Relaxed point defects in Sb2Te3 (C2/m)

Each is one defect in a periodic cell, named by the atoms that it adds and removes. Nearby atoms may have rearranged, and its site needn't be the most stable one. Unless it was free, the lattice is the bulk crystal's, which may come from another functional.

One interstitial B atom (BSb20Te30, charge -1), loosely relaxed in r2SCAN+rVV10:
51
Lattice="-0.9694 0 10.1284 7.7286 -10.6181 0.0092 7.7286 10.6181 0.0092" pbc="T T T"
Te 9.998 -6.594 1.232
Te 13.706 -1.841 1.385
Te 6.34 0.022 1.423
Te 6.281 -8.38 1.511
Te 6.357 -4.201 1.46
Te 10.076 -2.08 1.507
Te 2.269 -0.147 1.495
Te 6.448 4.301 1.521
Te 10.133 2.102 1.583
Te 9.763 6.356 1.794
Sb 7.746 -6.328 2.887
Sb 11.727 -4.416 2.874
Sb 7.63 -2.087 2.936
Sb -0.192 0.107 2.878
Sb 7.608 2.075 2.907
Sb 3.618 2.006 3.018
Sb 3.663 -2.303 3.203
Sb 11.392 -0.013 3.158
Sb 11.469 4.211 3.305
B 5.739 7.618 3.28
Sb 7.449 6.124 3.572
Te 9.648 -4.122 4.827
Te 1.534 2.095 4.88
Te 5.033 4.178 4.882
Te 5.055 0.029 5.012
Te 12.849 2.132 5.041
Te 5.069 -4.255 5.061
Te 1.643 -2.118 5.132
Te 9.348 0.01 5.088
Te 13.228 -1.893 5.214
Te 9.425 4.093 5.255
Sb 2.939 4.403 6.723
Sb 10.808 -2.046 6.783
Sb 2.974 -4.196 6.922
Sb 3.083 0.064 6.953
Sb 10.875 2.188 7.025
Sb 6.936 -2.102 7.165
Sb -0.618 -0.03 7.214
Sb 6.903 2.109 7.238
Sb 6.897 6.277 7.252
Sb 7.051 -6.447 7.351
Te 4.414 -2.078 8.517
Te 12.309 -0.041 8.512
Te 4.37 2.246 8.51
Te 4.347 6.311 8.473
Te 4.497 -6.307 8.578
Te 8.112 -4.186 8.76
Te 8.069 -0.022 8.762
Te 8.054 8.37 8.8
Te 8.09 4.165 8.873
Te 8.064 -8.518 9.046

One interstitial B atom (BSb20Te30, atomic moments summing to 0.6 μB), loosely relaxed in r2SCAN+rVV10:
51
Lattice="-0.9694 0 10.1284 7.7286 -10.6181 0.0092 7.7286 10.6181 0.0092" pbc="T T T"
Te 10.105 -6.544 1.189
Te 6.34 -4.185 1.435
Te 13.719 -1.823 1.428
Te 6.34 0.013 1.415
Te 6.329 -8.367 1.455
Te 10.085 -2.12 1.517
Te 2.264 -0.106 1.492
Te 6.436 4.282 1.489
Te 10.139 2.09 1.555
Te 9.75 6.321 1.745
Sb 7.773 -6.311 2.799
Sb 7.551 -10.475 2.924
Sb 7.636 -2.101 2.931
Sb 7.613 2.073 2.873
Sb 11.656 -4.508 2.974
Sb 3.685 1.896 3.105
Sb 3.616 -2.351 3.154
Sb 11.368 -0.027 3.157
Sb 11.48 4.187 3.295
B 5.713 7.562 3.252
Sb 7.446 6.076 3.532
Te 9.617 -4.116 4.909
Te 1.562 2.173 4.896
Te 5.057 -4.254 5.029
Te 5.036 0.003 4.993
Te 12.853 2.132 5.035
Te 5.077 4.184 4.965
Te 1.594 -2.117 5.079
Te 9.34 0.009 5.097
Te 13.211 -1.912 5.202
Te 9.424 4.09 5.234
Sb 10.811 -2.044 6.778
Sb 2.982 4.392 6.823
Sb 2.961 -4.205 6.886
Sb 3.038 0.055 6.92
Sb 10.863 2.187 7.004
Sb 6.941 -2.088 7.19
Sb 6.917 2.09 7.241
Sb 7.006 -6.38 7.317
Sb -0.633 -0.003 7.305
Sb 6.89 6.299 7.282
Te 4.39 -2.066 8.482
Te 4.374 2.201 8.506
Te 4.357 6.344 8.533
Te 4.467 -6.286 8.562
Te 12.29 -0.008 8.55
Te 8.092 -4.166 8.769
Te 8.083 -0.029 8.79
Te 8.1 4.166 8.846
Te 8.077 8.395 8.832
Te 8.134 -8.405 9.017

One interstitial B atom (BSb20Te30, charge +2, atomic moments summing to 0.5 μB), loosely relaxed in r2SCAN+rVV10:
51
Lattice="-0.9694 0 10.1284 7.7286 -10.6181 0.0092 7.7286 10.6181 0.0092" pbc="T T T"
B 8.881 -4.226 0.808
Te 6.437 4.277 1.282
Te 6.447 8.489 1.295
Te 6.437 -8.521 1.477
Te 6.753 -4.211 1.504
Te 2.485 -0.029 1.512
Te 6.426 0.046 1.497
Te 10.21 2.176 1.494
Te 10.221 6.343 1.482
Te 9.938 -6.137 1.599
Te 9.965 -2.316 1.583
Sb 7.715 2.224 2.837
Sb 7.67 6.372 2.755
Sb -0.022 -0.068 2.852
Sb 7.621 -6.559 3.21
Sb 3.717 -2.212 3.2
Sb 7.651 -1.912 3.218
Sb 11.549 0.182 3.186
Sb 11.487 4.283 3.241
Sb 3.887 1.856 3.296
Sb 11.589 -4.221 3.365
Te 1.644 2.111 4.94
Te 1.625 -2.113 5.034
Te 9.405 0.053 4.967
Te 5.092 -4.239 5.05
Te 9.385 -4.227 5.074
Te 12.863 -2.062 5.116
Te 5.088 -0.075 5.13
Te 5.127 4.215 5.102
Te 9.375 4.226 5.056
Te 12.874 2.157 5.174
Sb 2.932 -4.267 6.832
Sb 10.726 -2.076 6.898
Sb 3 4.256 6.899
Sb 2.968 -0.05 6.999
Sb 10.72 2.164 7.005
Sb 6.727 -6.6 7.146
Sb 6.741 6.382 7.131
Sb 6.826 2.105 7.232
Sb 14.545 0.004 7.289
Sb 6.849 -2.047 7.365
Te 4.298 -6.318 8.582
Te 4.288 -2.151 8.582
Te 12.038 0.02 8.626
Te 4.309 2.115 8.558
Te 8.045 4.268 8.641
Te 4.296 6.396 8.555
Te 8.149 -4.314 8.713
Te 8.053 8.455 8.678
Te 8.03 -8.508 8.801
Te 8.036 0.039 8.857
